Relaxed crystal structures

Fe3IrSi4 (R3), relaxed in r2SCAN:
{"group": "R3", "cell": {"a": 6.402, "c": 7.904}, "sites": [["Fe", "9b", 0.0174, 0.254, 0], ["Ir", "3a", 0, 0, 0.5156], ["Si", "3a", 0, 0, 0.2143], ["Si", "9b", 0.1056, 0.7024, 0.4375]]}

Ti4Fe3Rh (P4/mmm), relaxed in r2SCAN:
{"group": "P4/mmm", "cell": {"a": 2.997, "c": 12.073}, "sites": [["Ti", "2g", 0, 0, 0.1216], ["Ti", "2g", 0, 0, 0.3645], ["Fe", "1c", 0.5, 0.5, 0], ["Fe", "2h", 0.5, 0.5, 0.249], ["Rh", "1d", 0.5, 0.5, 0.5]]}
